Relaxed point defects in Ca3Al2N4 (P212121)

Each is one defect in a periodic cell, named by the atoms that it adds and removes. Nearby atoms may have rearranged, and its site needn't be the most stable one. Unless it was free, the lattice is the bulk crystal's, which may come from another functional.

One N vacancy (Al32Ca48N63, net moment 1 μB), relaxed in r2SCAN:
143
Lattice="-11.618 0 0 5.809 10.6682 0 11.618 0 -15.8259" pbc="T T T"
Al 5.887 10.571 -15.715
Al 11.695 10.571 -15.716
N 7.405 9.644 -14.961
Ca 1.712 2.567 -14.857
N 3.66 3.988 -14.909
N 9.45 3.984 -14.919
Ca 4.186 8.191 -14.891
Ca 9.987 8.182 -14.903
N 13.21 9.647 -14.948
Ca 7.491 2.579 -14.848
N 7.998 6.69 -14.794
N 13.822 6.695 -14.785
Ca 11.609 5.431 -14.707
Ca 5.772 5.449 -14.647
N 4.536 0.279 -14.429
N 10.346 0.259 -14.418
Al 7.325 8.07 -13.797
Al 13.128 8.068 -13.799
Al 8.667 10.471 -13.76
Al 14.473 10.468 -13.75
Ca 4.409 2.53 -13.183
Ca 10.221 2.5 -13.218
N 0.672 3.861 -13.135
N 6.498 3.898 -13.085
N 11.461 7.55 -13.126
N 5.665 7.555 -13.1
Ca 8.5 5.236 -12.992
Ca 2.673 5.258 -12.943
N 2.155 1.197 -12.815
N 7.967 1.209 -12.815
N 2.767 8.887 -12.59
N 8.584 8.894 -12.608
Ca 6.026 10.375 -12.589
Ca 11.825 10.387 -12.604
Al 1.489 2.66 -11.904
Al 7.304 2.667 -11.888
Al 10.121 8.005 -11.86
Al 4.323 8.007 -11.834
Ca -0.273 5.033 -11.287
N 3.066 3.521 -11.165
N 8.852 3.562 -11.138
Ca 5.579 5.031 -11.125
N 3.677 6.546 -10.896
N 9.448 6.547 -10.941
Ca 3.099 10.592 -10.753
Ca 8.898 10.566 -10.764
N 10.924 9.228 -10.656
N 0.15 2.204 -10.639
N 5.97 2.201 -10.62
Ca 1.4 7.889 -10.616
N 5.115 9.242 -10.642
Ca 7.182 7.848 -10.547
Al 2.917 5.127 -10.019
Al 8.765 5.142 -9.992
Al -1.5 2.743 -9.948
Al 4.302 2.717 -9.948
N 7.09 5.587 -9.306
Ca 0.003 0.092 -9.063
Ca 5.836 0.104 -9.083
N 3.613 1.343 -8.952
N -2.192 1.385 -8.937
Ca 4.074 7.898 -8.86
Ca 9.922 7.912 -8.899
N 2.139 9.369 -8.853
Ca 1.642 2.782 -8.846
Ca 7.429 2.854 -8.841
N -1.554 4.338 -8.805
N 4.204 4.304 -8.798
N 7.966 9.31 -8.826
Al -0.111 5.239 -7.964
Al 5.728 5.237 -8.021
Al -2.984 0.112 -7.807
Al 2.837 0.081 -7.801
N -4.495 1.025 -7.028
N 1.318 1.016 -7.041
Ca -1.284 2.478 -6.976
Ca 4.521 2.476 -6.981
N -0.759 6.687 -6.981
N 5.084 6.68 -6.98
N 0.728 3.981 -6.904
N 6.494 3.973 -6.869
Ca 1.232 8.093 -6.946
Ca 7.018 8.094 -6.931
Ca -2.918 5.224 -6.744
Ca 2.963 5.24 -6.722
N 4.176 10.389 -6.516
N 9.985 10.384 -6.5
Al -4.436 2.599 -5.877
Al 1.388 2.595 -5.89
Al -5.762 0.194 -5.837
Al 0.045 0.196 -5.843
Ca 4.305 8.147 -5.261
Ca -1.504 8.156 -5.256
N -2.773 3.131 -5.197
N 3.035 3.097 -5.186
N -3.59 6.778 -5.18
N 2.228 6.771 -5.152
Ca 6.002 5.434 -5.058
Ca 0.219 5.434 -5.048
N 0.752 9.467 -4.885
N 6.558 9.473 -4.887
Ca -3.117 0.296 -4.688
Ca 2.697 0.301 -4.682
N -5.695 1.776 -4.685
N 0.103 1.79 -4.714
Al 1.426 8.009 -3.969
Al 7.231 8.01 -3.975
Al -7.231 2.669 -3.929
Al -1.424 2.678 -3.939
Ca -2.688 5.635 -3.228
Ca 3.119 5.641 -3.199
N -0.114 7.111 -3.22
N 5.695 7.115 -3.217
N -6.564 4.134 -3.016
N -0.741 4.134 -3.025
Ca -5.997 0.1 -2.842
Ca -0.193 0.105 -2.845
N -8.024 1.44 -2.721
N -2.216 1.446 -2.734
N -3.034 8.456 -2.723
N 2.771 8.462 -2.709
Ca -4.3 2.816 -2.639
Ca 1.516 2.817 -2.637
Al -5.855 5.531 -2.069
Al -0.047 5.533 -2.072
Al -1.377 7.934 -2.032
Al 4.431 7.939 -2.027
N -4.175 5.054 -1.416
N 1.624 5.056 -1.387
Ca -2.917 10.555 -1.162
Ca 2.893 10.562 -1.159
Ca -7.015 2.759 -0.972
Ca -1.209 2.765 -0.984
N -0.695 9.308 -1.039
N 5.113 9.314 -1.04
N -5.057 1.347 -0.915
N 0.743 1.35 -0.919
N -7.126 6.356 -0.876
N -1.321 6.352 -0.881
Ca -4.525 7.82 -0.933
Ca 1.289 7.822 -0.927
Al -2.84 5.428 -0.115
Al 2.981 5.431 -0.098
